Relaxed structures from a DFT study of these cases:
- a 2-atom Ni cluster on bare α-Al2O3(0001)
- a single Ni adatom on bare α-Al2O3(0001)
- a 3-atom Ni cluster on bare α-Al2O3(0001)
- a 4-atom Ni cluster on bare α-Al2O3(0001)
- a 5-atom Ni cluster on bare α-Al2O3(0001)
- a 6-atom Ni cluster on bare α-Al2O3(0001)

They can include metastable forms and reference structures, such as a clean host or a free molecule. Learned potentials proposed many of the starting structures, and made any amorphous part.

A slab (Al56Ni5O84, net moment 6 μB), relaxed in PBEsol with the first 35 atoms held:
145
Lattice="12.5758 0 0 -6.2879 10.891 0 0 0 25.3" pbc="T T F"
Al 0.001 0 2
Al 8.085 1.556 2
Al 3.594 3.112 2
Al -0.897 4.668 2
Al 7.187 6.224 2
Al 2.696 7.78 2
Al -1.796 9.336 2
O 11.002 0.59 2.137
O 1.299 1.069 2.137
O 3.871 1.453 2.137
O 6.511 2.146 2.137
O 9.383 2.625 2.137
O -0.621 3.009 2.137
O 2.019 3.702 2.137
O 4.892 4.181 2.137
O 7.464 4.565 2.137
O -2.472 5.258 2.137
O 0.401 5.737 2.137
O 2.972 6.121 2.137
O 5.612 6.814 2.137
O -4.091 7.293 2.137
O -1.519 7.677 2.137
O 1.121 8.369 2.137
O 3.994 8.848 2.137
O 6.565 9.233 2.137
O -3.37 9.925 2.137
O -0.498 10.404 2.137
O 2.074 10.789 2.137
Al 5.39 1.038 3.002
Al 0.899 2.593 3.002
Al 8.984 4.149 3.002
Al 4.492 5.705 3.002
Al 0.001 7.261 3.002
Al -4.49 8.817 3.002
Al 3.594 10.373 3.002
Al 2.691 0.518 3.3
Al 10.782 2.074 3.298
Al 6.291 3.631 3.287
Al 1.798 5.189 3.298
Al -2.692 6.743 3.29
Al 5.387 8.3 3.294
Al 0.901 9.85 3.295
O 4.274 0.067 4.299
O 6.792 0.557 4.288
O 9.603 0.928 4.284
O -0.206 1.619 4.305
O 2.317 2.108 4.323
O 5.094 2.479 4.294
O 7.867 3.159 4.287
O 10.391 3.662 4.292
O 0.622 4.045 4.311
O 3.368 4.737 4.285
O 5.884 5.222 4.266
O 8.707 5.597 4.263
O -1.105 6.29 4.291
O 1.394 6.787 4.289
O 4.201 7.161 4.287
O 6.97 7.854 4.267
O -3.087 8.342 4.287
O -0.291 8.724 4.301
O 2.475 9.397 4.292
O 4.992 9.896 4.292
O -4.776 10.275 4.299
Al 7.186 6.227 5.113
Al 8.107 1.54 5.188
Al 3.594 3.142 5.197
Al -0.891 4.668 5.2
Al 2.69 7.779 5.198
Al -1.812 9.336 5.201
Al 6.283 10.886 5.207
Al 5.392 1.023 5.543
Al 0.903 2.585 5.625
Al 8.999 4.131 5.609
Al 4.478 5.725 5.623
Al 0.013 7.262 5.587
Al -4.502 8.831 5.622
Al 3.598 10.37 5.605
O 4.697 4.064 6.443
O 7.461 4.782 6.402
O -2.27 5.147 6.448
O 5.808 6.721 6.439
O 8.302 7.182 6.428
O 8.377 0.1 6.492
O 11.17 0.476 6.519
O 1.13 0.966 6.536
O 6.655 2.021 6.493
O 9.182 2.507 6.489
O -0.611 3.214 6.526
O 2.212 3.576 6.528
O 2.955 6.336 6.474
O -1.506 7.883 6.498
O 1.279 8.255 6.513
O 3.804 8.751 6.5
O 6.556 9.438 6.493
O -3.188 9.8 6.504
O -0.688 10.344 6.529
O 3.989 1.617 6.643
O 0.208 5.675 6.554
Al 6.297 3.655 7.326
Al -2.702 6.727 7.357
Al 10.757 2.087 7.541
Al 1.828 5.195 7.547
Al 5.372 8.277 7.481
Al 0.906 9.851 7.525
Al 2.675 0.478 7.582
Al 7.188 6.221 7.649
Al 8.094 1.57 7.799
Al 3.612 3.172 7.848
Al -0.944 4.651 7.82
Al 2.721 7.748 7.804
Al -1.837 9.319 7.821
Al 6.29 10.862 7.809
Al 5.342 1.043 8.328
O 6.026 5.11 8.491
O 8.731 5.751 8.487
O 6.938 0.466 8.606
O 7.682 3.149 8.6
Al -0.002 7.238 8.643
O 4.247 7.318 8.627
O 6.799 7.713 8.624
O -0.295 8.907 8.643
O 9.593 1.143 8.688
O -0.412 1.512 8.674
O 2.49 2.014 8.685
O 5.186 2.748 8.693
O 10.483 3.573 8.671
O 0.611 4.263 8.673
O 3.252 4.699 8.678
O -1.37 6.203 8.691
O 1.588 6.663 8.684
O -2.983 8.173 8.655
O 2.292 9.286 8.661
O 5.172 9.746 8.673
O -4.78 10.421 8.7
O -2.216 10.834 8.689
Al 0.895 2.592 8.775
Al 3.594 10.363 8.769
Al -4.525 8.804 9.236
Al 8.963 4.163 9.303
Al 4.536 5.733 9.29
Ni 6.397 3.956 10.037
Ni -3.395 6.704 10.118
Ni 6.866 6.98 10.503
Ni 7.893 5.152 11.296
Ni 5.515 5.473 11.535

A slab (Al56Ni5O84, net moment 6 μB), relaxed in rev-vdW-DF2 with the first 35 atoms held:
145
Lattice="12.5758 0 0 -6.2879 10.891 0 0 0 25.3" pbc="T T F"
Al 0.001 0 2
Al 8.085 1.556 2
Al 3.594 3.112 2
Al -0.897 4.668 2
Al 7.187 6.224 2
Al 2.696 7.78 2
Al -1.796 9.336 2
O 11.002 0.59 2.137
O 1.299 1.069 2.137
O 3.871 1.453 2.137
O 6.511 2.146 2.137
O 9.383 2.625 2.137
O -0.621 3.009 2.137
O 2.019 3.702 2.137
O 4.892 4.181 2.137
O 7.464 4.565 2.137
O -2.472 5.258 2.137
O 0.401 5.737 2.137
O 2.972 6.121 2.137
O 5.612 6.814 2.137
O -4.091 7.293 2.137
O -1.519 7.677 2.137
O 1.121 8.369 2.137
O 3.994 8.848 2.137
O 6.565 9.233 2.137
O -3.37 9.925 2.137
O -0.498 10.404 2.137
O 2.074 10.789 2.137
Al 5.39 1.038 3.002
Al 0.899 2.593 3.002
Al 8.984 4.149 3.002
Al 4.492 5.705 3.002
Al 0.001 7.261 3.002
Al -4.49 8.817 3.002
Al 3.594 10.373 3.002
Al 2.693 0.519 3.307
Al 10.781 2.074 3.306
Al 6.289 3.629 3.296
Al 1.799 5.188 3.307
Al -2.692 6.743 3.297
Al 5.388 8.3 3.301
Al 0.9 9.852 3.304
O 4.273 0.067 4.307
O 6.79 0.555 4.301
O 9.599 0.93 4.298
O -0.214 1.621 4.312
O 2.305 2.111 4.319
O 5.1 2.483 4.302
O 7.869 3.165 4.294
O 10.391 3.665 4.302
O 0.618 4.048 4.316
O 3.371 4.73 4.3
O 5.886 5.223 4.28
O 8.707 5.601 4.276
O -1.107 6.288 4.301
O 1.398 6.784 4.3
O 4.202 7.161 4.298
O 6.969 7.853 4.279
O -3.086 8.342 4.297
O -0.287 8.718 4.303
O 2.475 9.398 4.303
O 4.993 9.897 4.302
O -4.777 10.275 4.309
Al 7.186 6.229 5.131
Al 12.569 0 5.214
Al 8.094 1.546 5.193
Al 3.592 3.118 5.208
Al -0.891 4.669 5.21
Al 2.693 7.779 5.207
Al -1.8 9.339 5.198
Al 5.383 1.026 5.606
Al 0.898 2.592 5.638
Al 9.002 4.133 5.621
Al 4.477 5.716 5.636
Al 0.014 7.258 5.61
Al -4.499 8.835 5.634
Al 3.596 10.373 5.622
O 7.468 4.782 6.431
O 8.367 0.103 6.518
O 11.169 0.48 6.538
O 1.123 0.97 6.541
O 6.677 2.031 6.504
O 9.191 2.512 6.508
O -0.617 3.218 6.54
O 2.198 3.592 6.542
O 4.706 4.061 6.475
O -2.274 5.153 6.474
O 2.959 6.336 6.497
O 5.805 6.716 6.467
O 8.302 7.188 6.452
O -1.509 7.881 6.511
O 1.285 8.259 6.527
O 3.808 8.752 6.516
O 6.558 9.436 6.514
O -3.184 9.813 6.52
O -0.683 10.312 6.528
O 3.915 1.654 6.585
O 0.209 5.663 6.563
Al 6.305 3.647 7.347
Al -2.702 6.733 7.376
Al 5.374 8.279 7.502
Al 0.903 9.85 7.522
Al 2.684 0.504 7.557
Al 10.762 2.091 7.554
Al 1.823 5.194 7.557
Al 7.187 6.221 7.682
Al 8.095 1.575 7.803
Al 3.607 3.159 7.84
Al -0.936 4.657 7.838
Al 2.721 7.753 7.819
Al -1.823 9.327 7.809
Al 6.293 10.871 7.824
O 6.029 5.104 8.536
O 8.732 5.761 8.535
O 7.682 3.145 8.634
O 6.967 0.463 8.676
O 9.592 1.144 8.71
O -0.403 1.52 8.701
O 2.493 2.015 8.713
O 10.488 3.58 8.697
O 0.61 4.263 8.709
O 3.25 4.687 8.693
O -1.356 6.21 8.726
O 1.586 6.67 8.712
O 4.245 7.32 8.654
O 6.808 7.715 8.659
O -2.973 8.191 8.667
O -0.297 8.919 8.683
O 2.294 9.292 8.685
O 5.174 9.756 8.703
O -4.768 10.436 8.706
O -2.213 10.836 8.72
Al 5.374 1.032 8.768
O 5.162 2.739 8.753
Al 0 7.254 8.789
Al 0.901 2.596 8.865
Al 3.595 10.367 8.85
Al -4.515 8.822 9.249
Al 8.967 4.161 9.328
Al 4.522 5.73 9.307
Ni 6.411 3.974 10.123
Ni -3.354 6.735 10.178
Ni 6.883 7.032 10.591
Ni 7.931 5.168 11.37
Ni 5.475 5.513 11.584

A slab (Al56Ni5O84, net moment 4 μB), relaxed in PBEsol with the first 35 atoms held:
145
Lattice="12.5758 0 0 -6.2879 10.891 0 0 0 25.3" pbc="T T F"
Al 0.001 0 2
Al 8.085 1.556 2
Al 3.594 3.112 2
Al -0.897 4.668 2
Al 7.187 6.224 2
Al 2.696 7.78 2
Al -1.796 9.336 2
O 11.002 0.59 2.137
O 1.299 1.069 2.137
O 3.871 1.453 2.137
O 6.511 2.146 2.137
O 9.383 2.625 2.137
O -0.621 3.009 2.137
O 2.019 3.702 2.137
O 4.892 4.181 2.137
O 7.464 4.565 2.137
O -2.472 5.258 2.137
O 0.401 5.737 2.137
O 2.972 6.121 2.137
O 5.612 6.814 2.137
O -4.091 7.293 2.137
O -1.519 7.677 2.137
O 1.121 8.369 2.137
O 3.994 8.848 2.137
O 6.565 9.233 2.137
O -3.37 9.925 2.137
O -0.498 10.404 2.137
O 2.074 10.789 2.137
Al 5.39 1.038 3.002
Al 0.899 2.593 3.002
Al 8.984 4.149 3.002
Al 4.492 5.705 3.002
Al 0.001 7.261 3.002
Al -4.49 8.817 3.002
Al 3.594 10.373 3.002
Al 2.694 0.524 3.299
Al 10.779 2.07 3.293
Al 6.29 3.63 3.301
Al 1.802 5.18 3.291
Al -2.702 6.743 3.291
Al 5.393 8.298 3.297
Al 0.901 9.86 3.296
O 4.272 0.074 4.293
O 6.788 0.56 4.293
O 9.589 0.92 4.284
O -0.216 1.62 4.283
O 2.301 2.123 4.29
O 5.102 2.495 4.299
O 7.863 3.175 4.293
O 10.371 3.664 4.27
O 0.613 4.065 4.288
O 3.382 4.739 4.287
O 5.893 5.228 4.288
O 8.7 5.604 4.289
O -1.108 6.286 4.28
O 1.406 6.79 4.295
O 4.213 7.157 4.291
O 6.98 7.839 4.291
O -3.069 8.336 4.31
O -0.291 8.714 4.297
O 2.465 9.381 4.309
O 4.992 9.885 4.29
O -4.77 10.259 4.284
Al -0.923 4.646 5.146
Al 8.086 1.552 5.196
Al 3.59 3.125 5.204
Al 7.187 6.217 5.19
Al 2.722 7.764 5.207
Al -1.794 9.372 5.207
Al -6.282 10.89 5.183
Al 0.002 7.259 5.502
Al 5.385 1.061 5.614
Al 0.912 2.588 5.634
Al 8.969 4.137 5.628
Al 4.506 5.699 5.604
Al -4.486 8.82 5.599
Al 3.583 10.365 5.6
O -0.626 3.243 6.438
O 8.367 0.098 6.51
O 11.172 0.464 6.476
O 1.121 0.942 6.455
O 3.87 1.671 6.515
O 6.686 2.046 6.512
O 9.206 2.503 6.468
O 2.206 3.618 6.473
O 4.711 4.1 6.519
O 7.466 4.789 6.492
O -2.283 5.15 6.457
O 0.215 5.717 6.544
O 2.992 6.333 6.497
O 5.789 6.703 6.504
O 8.311 7.197 6.499
O 3.787 8.745 6.505
O 6.583 9.426 6.498
O -3.185 9.794 6.52
O -0.693 10.327 6.497
O -1.439 7.833 6.558
O 1.218 8.213 6.573
Al 2.664 0.566 7.538
Al 10.801 2.047 7.452
Al 6.301 3.64 7.525
Al 1.828 5.173 7.5
Al -2.721 6.718 7.463
Al 5.401 8.297 7.506
Al 0.892 9.9 7.55
Al -0.911 4.622 7.71
Al 0.017 0.027 7.777
Al 8.107 1.602 7.8
Al 3.55 3.106 7.818
Al 7.204 6.204 7.793
Al 2.707 7.769 7.838
Al -1.804 9.373 7.831
Al 0.018 7.304 8.135
O -0.375 1.565 8.573
O 10.515 3.525 8.575
O 0.624 4.213 8.593
O -1.281 6.194 8.613
O 1.543 6.645 8.642
O -0.274 8.933 8.632
O 5.188 9.784 8.642
O 4.073 0 8.684
O 6.978 0.485 8.677
O 9.624 1.156 8.664
O 2.393 2.033 8.655
O 5.102 2.726 8.674
O 7.713 3.121 8.664
O 3.183 4.645 8.681
O 6.094 5.113 8.685
O 8.747 5.791 8.665
O 4.233 7.367 8.676
O 6.792 7.731 8.656
O -2.907 8.202 8.662
Al -4.49 8.817 8.742
O 2.297 9.31 8.665
O -4.766 10.484 8.666
Al 5.389 1.064 8.801
Al 4.508 5.697 8.77
Al 3.607 10.379 8.769
Al 8.976 4.153 9.227
Al 0.855 2.562 9.333
Ni 0.239 4.816 10.422
Ni -2.066 5.808 10.385
Ni -1.633 3.51 10.505
Ni 0.267 2.95 11.664
Ni -1.164 4.851 12.222

A slab (Al56Ni5O84, net moment 4 μB), relaxed in rev-vdW-DF2 with the first 35 atoms held:
145
Lattice="12.5758 0 0 -6.2879 10.891 0 0 0 25.3" pbc="T T F"
Al 0.001 0 2
Al 8.085 1.556 2
Al 3.594 3.112 2
Al -0.897 4.668 2
Al 7.187 6.224 2
Al 2.696 7.78 2
Al -1.796 9.336 2
O 11.002 0.59 2.137
O 1.299 1.069 2.137
O 3.871 1.453 2.137
O 6.511 2.146 2.137
O 9.383 2.625 2.137
O -0.621 3.009 2.137
O 2.019 3.702 2.137
O 4.892 4.181 2.137
O 7.464 4.565 2.137
O -2.472 5.258 2.137
O 0.401 5.737 2.137
O 2.972 6.121 2.137
O 5.612 6.814 2.137
O -4.091 7.293 2.137
O -1.519 7.677 2.137
O 1.121 8.369 2.137
O 3.994 8.848 2.137
O 6.565 9.233 2.137
O -3.37 9.925 2.137
O -0.498 10.404 2.137
O 2.074 10.789 2.137
Al 5.39 1.038 3.002
Al 0.899 2.593 3.002
Al 8.984 4.149 3.002
Al 4.492 5.705 3.002
Al 0.001 7.261 3.002
Al -4.49 8.817 3.002
Al 3.594 10.373 3.002
Al 2.694 0.524 3.307
Al 10.779 2.069 3.301
Al 6.289 3.63 3.308
Al 1.802 5.18 3.299
Al -2.702 6.744 3.299
Al 5.394 8.298 3.305
Al 0.902 9.86 3.305
O 4.271 0.073 4.3
O 6.79 0.559 4.302
O 9.588 0.921 4.294
O -0.217 1.62 4.293
O 2.301 2.123 4.298
O 5.103 2.495 4.307
O 7.864 3.174 4.304
O 10.373 3.663 4.28
O 0.611 4.066 4.299
O 3.381 4.738 4.297
O 5.895 5.227 4.299
O 8.7 5.604 4.297
O -1.109 6.285 4.291
O 1.406 6.79 4.306
O 4.214 7.157 4.3
O 6.979 7.84 4.298
O -3.067 8.336 4.32
O -0.291 8.715 4.308
O 2.463 9.38 4.322
O 4.991 9.886 4.299
O -4.771 10.261 4.295
Al 8.085 1.552 5.209
Al 3.592 3.123 5.214
Al -0.923 4.644 5.16
Al 7.188 6.22 5.2
Al 2.726 7.762 5.218
Al -1.795 9.375 5.218
Al -6.285 10.889 5.197
Al 0.002 7.259 5.518
Al 5.387 1.062 5.633
Al 0.911 2.587 5.648
Al 8.967 4.136 5.642
Al 4.507 5.698 5.626
Al -4.488 8.823 5.621
Al 3.583 10.366 5.623
O 8.362 0.099 6.528
O 11.173 0.469 6.496
O 1.122 0.944 6.478
O 3.869 1.669 6.528
O 6.689 2.05 6.527
O 9.21 2.506 6.495
O -0.626 3.241 6.462
O 2.205 3.618 6.492
O 4.713 4.093 6.534
O 7.465 4.787 6.512
O -2.286 5.148 6.477
O 2.987 6.333 6.514
O 5.792 6.707 6.522
O 8.312 7.195 6.512
O 3.788 8.741 6.524
O 6.575 9.429 6.513
O -3.181 9.8 6.536
O -0.691 10.324 6.513
O 0.217 5.716 6.563
O -1.443 7.832 6.578
O 1.213 8.214 6.601
Al 10.802 2.049 7.485
Al 6.299 3.638 7.542
Al 1.829 5.17 7.516
Al -2.724 6.718 7.475
Al 5.401 8.299 7.522
Al 2.667 0.564 7.552
Al 0.89 9.904 7.568
Al -0.911 4.621 7.734
Al 0.014 0.027 7.801
Al 8.105 1.601 7.821
Al 3.556 3.104 7.835
Al 7.201 6.207 7.812
Al 2.709 7.768 7.861
Al -1.808 9.377 7.852
Al 0.016 7.307 8.166
O -0.37 1.564 8.607
O 10.521 3.536 8.626
O 0.625 4.208 8.617
O -1.28 6.194 8.638
O 4.077 0.002 8.716
O 6.973 0.489 8.707
O 9.62 1.151 8.696
O 2.4 2.032 8.676
O 5.103 2.72 8.703
O 7.714 3.121 8.691
O 3.19 4.645 8.708
O 6.089 5.118 8.712
O 8.745 5.789 8.684
O 1.541 6.644 8.675
O 4.232 7.362 8.708
O 6.796 7.735 8.687
O -2.912 8.206 8.695
O -0.278 8.936 8.66
O 2.302 9.312 8.694
O 5.182 9.786 8.674
O -4.767 10.478 8.692
Al 5.389 1.063 8.904
Al 4.508 5.697 8.882
Al -4.491 8.818 8.863
Al 3.607 10.38 8.874
Al 8.973 4.153 9.263
Al 0.866 2.56 9.365
Ni -2.138 5.899 10.429
Ni 0.283 4.905 10.451
Ni -1.626 3.588 10.595
Ni 0.334 3.005 11.681
Ni -1.144 5.011 12.268

A slab (Al56Ni6O84, net moment 6 μB), relaxed in r2SCAN+rVV10 with the first 35 atoms held:
146
Lattice="12.5758 0 0 -6.2879 10.891 0 0 0 25.3" pbc="T T F"
Al 0.001 0 2
Al 8.085 1.556 2
Al 3.594 3.112 2
Al -0.897 4.668 2
Al 7.187 6.224 2
Al 2.696 7.78 2
Al -1.796 9.336 2
O 11.002 0.59 2.137
O 1.299 1.069 2.137
O 3.871 1.453 2.137
O 6.511 2.146 2.137
O 9.383 2.625 2.137
O -0.621 3.009 2.137
O 2.019 3.702 2.137
O 4.892 4.181 2.137
O 7.464 4.565 2.137
O -2.472 5.258 2.137
O 0.401 5.737 2.137
O 2.972 6.121 2.137
O 5.612 6.814 2.137
O -4.091 7.293 2.137
O -1.519 7.677 2.137
O 1.121 8.369 2.137
O 3.994 8.848 2.137
O 6.565 9.233 2.137
O -3.37 9.925 2.137
O -0.498 10.404 2.137
O 2.074 10.789 2.137
Al 5.39 1.038 3.002
Al 0.899 2.593 3.002
Al 8.984 4.149 3.002
Al 4.492 5.705 3.002
Al 0.001 7.261 3.002
Al -4.49 8.817 3.002
Al 3.594 10.373 3.002
Al 2.696 0.517 3.277
Al 10.781 2.074 3.285
Al 6.29 3.632 3.276
Al 1.796 5.188 3.277
Al -2.694 6.742 3.284
Al 5.389 8.298 3.285
Al 0.899 9.855 3.285
O 4.278 0.054 4.277
O 6.796 0.554 4.283
O 9.596 0.935 4.298
O -0.222 1.618 4.284
O 2.292 2.111 4.255
O 5.112 2.486 4.255
O 7.88 3.176 4.283
O 10.38 3.672 4.284
O 0.603 4.049 4.277
O 3.377 4.74 4.255
O 5.9 5.234 4.276
O 8.697 5.604 4.286
O -1.116 6.285 4.286
O 1.396 6.792 4.283
O 4.208 7.164 4.284
O 6.973 7.846 4.284
O -3.087 8.338 4.286
O -0.284 8.709 4.284
O 2.478 9.399 4.298
O 4.995 9.893 4.298
O -4.782 10.259 4.283
Al 3.594 3.112 5.106
Al 0 -0.001 5.186
Al 8.087 1.556 5.186
Al -0.904 4.663 5.178
Al 7.186 6.232 5.178
Al 2.695 7.781 5.186
Al -1.788 9.332 5.178
Al 5.404 1.025 5.598
Al 0.882 2.588 5.598
Al 8.994 4.149 5.577
Al 4.497 5.723 5.598
Al -0.004 7.27 5.577
Al -4.496 8.808 5.576
Al 3.594 10.373 5.607
O 1.109 0.948 6.437
O 3.87 1.67 6.399
O 6.711 2.042 6.437
O 2.207 3.594 6.399
O 4.704 4.072 6.399
O 2.962 6.346 6.437
O 8.368 0.108 6.503
O 11.181 0.48 6.503
O 9.192 2.561 6.536
O -0.616 3.235 6.475
O 7.477 4.769 6.475
O -2.302 5.142 6.49
O 0.218 5.646 6.475
O 5.805 6.697 6.475
O 8.3 7.204 6.49
O -1.503 7.882 6.49
O 1.272 8.235 6.536
O 3.809 8.749 6.503
O 6.606 9.43 6.536
O -3.201 9.812 6.475
O -0.695 10.296 6.475
Al 2.704 0.54 7.326
Al 6.266 3.628 7.326
Al 1.811 5.169 7.326
Al 10.81 2.079 7.519
Al -2.694 6.743 7.484
Al 5.379 8.271 7.519
Al 0.881 9.878 7.519
Al 3.594 3.112 7.646
Al 0.014 0.036 7.791
Al 8.048 1.55 7.791
Al -0.868 4.643 7.774
Al 7.151 6.211 7.774
Al 2.72 7.751 7.791
Al -1.789 9.374 7.774
O 2.437 2.005 8.481
O 5.131 2.664 8.481
O 3.214 4.668 8.481
O 4.095 0.045 8.606
O 6.899 0.474 8.633
O 9.594 1.144 8.644
O -0.343 1.569 8.633
O 0.687 4.212 8.606
O 5.999 5.08 8.606
O 8.691 5.798 8.614
O -1.28 6.183 8.614
O 4.225 7.293 8.633
O -2.916 8.246 8.614
O 2.299 9.292 8.644
O 5.177 9.791 8.644
O 7.629 3.102 8.671
O -1.999 3.563 8.653
Al 8.989 4.137 8.685
O 1.585 6.612 8.671
Al 0.009 7.272 8.684
O 6.78 7.731 8.653
Al -4.504 8.818 8.682
O -0.288 8.934 8.653
O -4.72 10.514 8.671
Al 3.594 10.373 8.793
Al 5.391 1.072 9.265
Al 0.929 2.576 9.265
Al 4.462 5.689 9.265
Ni 2.916 0.976 10.089
Ni 5.782 3.594 10.089
Ni 2.083 4.768 10.089
Ni 4.537 2.054 11.339
Ni 2.207 2.825 11.338
Ni 4.038 4.458 11.339

A slab (Al56Ni6O84, net moment 6 μB), relaxed in r2SCAN+rVV10 with the first 35 atoms held:
146
Lattice="12.5758 0 0 -6.2879 10.891 0 0 0 25.3" pbc="T T F"
Al 0.001 0 2
Al 8.085 1.556 2
Al 3.594 3.112 2
Al -0.897 4.668 2
Al 7.187 6.224 2
Al 2.696 7.78 2
Al -1.796 9.336 2
O 11.002 0.59 2.137
O 1.299 1.069 2.137
O 3.871 1.453 2.137
O 6.511 2.146 2.137
O 9.383 2.625 2.137
O -0.621 3.009 2.137
O 2.019 3.702 2.137
O 4.892 4.181 2.137
O 7.464 4.565 2.137
O -2.472 5.258 2.137
O 0.401 5.737 2.137
O 2.972 6.121 2.137
O 5.612 6.814 2.137
O -4.091 7.293 2.137
O -1.519 7.677 2.137
O 1.121 8.369 2.137
O 3.994 8.848 2.137
O 6.565 9.233 2.137
O -3.37 9.925 2.137
O -0.498 10.404 2.137
O 2.074 10.789 2.137
Al 5.39 1.038 3.002
Al 0.899 2.593 3.002
Al 8.984 4.149 3.002
Al 4.492 5.705 3.002
Al 0.001 7.261 3.002
Al -4.49 8.817 3.002
Al 3.594 10.373 3.002
Al 2.696 0.519 3.286
Al 10.779 2.074 3.287
Al 6.289 3.632 3.287
Al 1.797 5.185 3.278
Al -2.693 6.742 3.287
Al 5.392 8.299 3.278
Al 0.897 9.855 3.278
O 4.274 0.062 4.286
O 6.785 0.568 4.283
O 9.597 0.941 4.284
O -0.213 1.622 4.284
O 2.302 2.114 4.286
O 5.105 2.486 4.284
O 7.868 3.175 4.298
O 10.385 3.67 4.298
O 0.608 4.036 4.283
O 3.38 4.721 4.277
O 5.898 5.222 4.284
O 8.698 5.603 4.298
O -1.121 6.285 4.284
O 1.394 6.778 4.256
O 4.214 7.154 4.256
O 6.981 7.843 4.283
O -3.093 8.34 4.284
O -0.295 8.716 4.277
O 2.479 9.407 4.256
O 5.002 9.901 4.277
O -4.777 10.272 4.286
Al 2.696 7.78 5.105
Al 0 0.008 5.178
Al 8.084 1.558 5.186
Al 3.601 3.108 5.178
Al -0.898 4.666 5.186
Al 7.189 6.224 5.186
Al -1.802 9.331 5.178
Al 5.386 1.047 5.579
Al 0.893 2.584 5.578
Al 8.984 4.149 5.609
Al 4.505 5.692 5.599
Al -0.017 7.256 5.599
Al -4.48 8.816 5.579
Al 3.598 10.391 5.599
O 8.351 0.122 6.437
O 0.211 5.615 6.437
O 2.972 6.337 6.4
O 5.812 6.71 6.437
O 1.309 8.262 6.4
O 3.807 8.74 6.4
O 11.194 0.474 6.476
O 1.114 0.98 6.491
O 3.886 1.658 6.491
O 6.662 2.013 6.535
O 9.199 2.525 6.504
O -0.581 3.207 6.536
O 2.189 3.589 6.476
O 4.696 4.072 6.476
O 7.47 4.775 6.504
O -2.293 5.148 6.504
O 8.294 7.228 6.535
O -1.515 7.901 6.477
O 6.578 9.436 6.475
O -3.201 9.81 6.491
O -0.68 10.313 6.475
Al 1.805 5.206 7.327
Al 5.37 8.295 7.328
Al 0.912 9.838 7.328
Al 2.696 0.519 7.483
Al 10.768 2.047 7.521
Al 6.271 3.654 7.52
Al -2.665 6.746 7.52
Al 2.696 7.78 7.645
Al 8.11 1.527 7.791
Al 3.601 3.15 7.774
Al -0.885 4.704 7.791
Al 7.15 6.217 7.791
Al -1.767 9.31 7.774
Al 6.252 10.879 7.774
O 1.538 6.672 8.482
O 4.233 7.331 8.482
O 2.315 9.335 8.483
O 9.614 1.07 8.636
O 2.474 2.023 8.616
O 7.688 3.068 8.646
O -2.009 3.568 8.646
O 3.198 4.714 8.608
O 6.001 5.143 8.636
O 8.695 5.811 8.646
O -1.241 6.235 8.636
O -0.211 8.877 8.608
O 5.099 9.748 8.609
O -4.784 10.465 8.616
O -2.178 10.85 8.616
O 6.974 0.389 8.669
Al 5.398 1.048 8.693
O -0.405 1.507 8.655
Al 0.886 2.594 8.688
O 5.102 2.71 8.655
O 0.669 4.289 8.668
O 6.732 7.77 8.668
O -2.898 8.23 8.655
Al -4.485 8.805 8.692
Al 8.983 4.149 8.794
Al 4.495 5.741 9.269
Al 0.031 7.241 9.269
Al 3.562 10.357 9.269
Ni 2.034 5.648 10.087
Ni 4.871 8.272 10.088
Ni 1.181 9.417 10.088
Ni 3.642 6.73 11.339
Ni 1.313 7.484 11.339
Ni 3.131 9.125 11.34
